Relaxed structures: YMo4N5

A uniaxial stress strained YMo4N5 along [001]. Positive strain is tensile. Indices refer to the conventional cell of the ordered crystal (P4/mmm). The atoms and the rest of the lattice relaxed, so that the only stress is the imposed one.

YMo4N5 (P4/mmm), -3% uniaxial strain along [001], relaxed in PBEsol (VASP):
{"group": "P4/mmm", "cell": {"a": 7.411, "c": 3.175}, "sites": [["Mo", "4j", 0.1852, 0.1852, 0], ["N", "1a", 0, 0, 0], ["N", "4k", 0.2803, 0.2803, 0.5], ["Y", "1d", 0.5, 0.5, 0.5]]}

YMo4N5 (P4/mmm), -1.5% uniaxial strain along [001], relaxed in PBEsol (VASP):
{"group": "P4/mmm", "cell": {"a": 7.366, "c": 3.224}, "sites": [["Mo", "4j", 0.1864, 0.1864, 0], ["N", "1a", 0, 0, 0], ["N", "4k", 0.2785, 0.2785, 0.5], ["Y", "1d", 0.5, 0.5, 0.5]]}

YMo4N5 (P4/mmm), +1.5% uniaxial strain along [001], relaxed in PBEsol (VASP):
{"group": "P4/mmm", "cell": {"a": 7.282, "c": 3.322}, "sites": [["Mo", "4j", 0.1883, 0.1883, 0], ["N", "1a", 0, 0, 0], ["N", "4k", 0.2756, 0.2756, 0.5], ["Y", "1d", 0.5, 0.5, 0.5]]}

YMo4N5 (P4/mmm), +3% uniaxial strain along [001], relaxed in PBEsol (VASP):
{"group": "P4/mmm", "cell": {"a": 7.238, "c": 3.371}, "sites": [["Mo", "4j", 0.1894, 0.1894, 0], ["N", "1a", 0, 0, 0], ["N", "4k", 0.2741, 0.2741, 0.5], ["Y", "1d", 0.5, 0.5, 0.5]]}

YMo4N5 (P4/mmm), +3% uniaxial strain along [001], other dimensions held, relaxed in PBEsol (VASP):
{"group": "P4/mmm", "cell": {"a": 7.322, "c": 3.371}, "sites": [["Mo", "4j", 0.188, 0.188, 0], ["N", "1a", 0, 0, 0], ["N", "4k", 0.2734, 0.2734, 0.5], ["Y", "1d", 0.5, 0.5, 0.5]]}
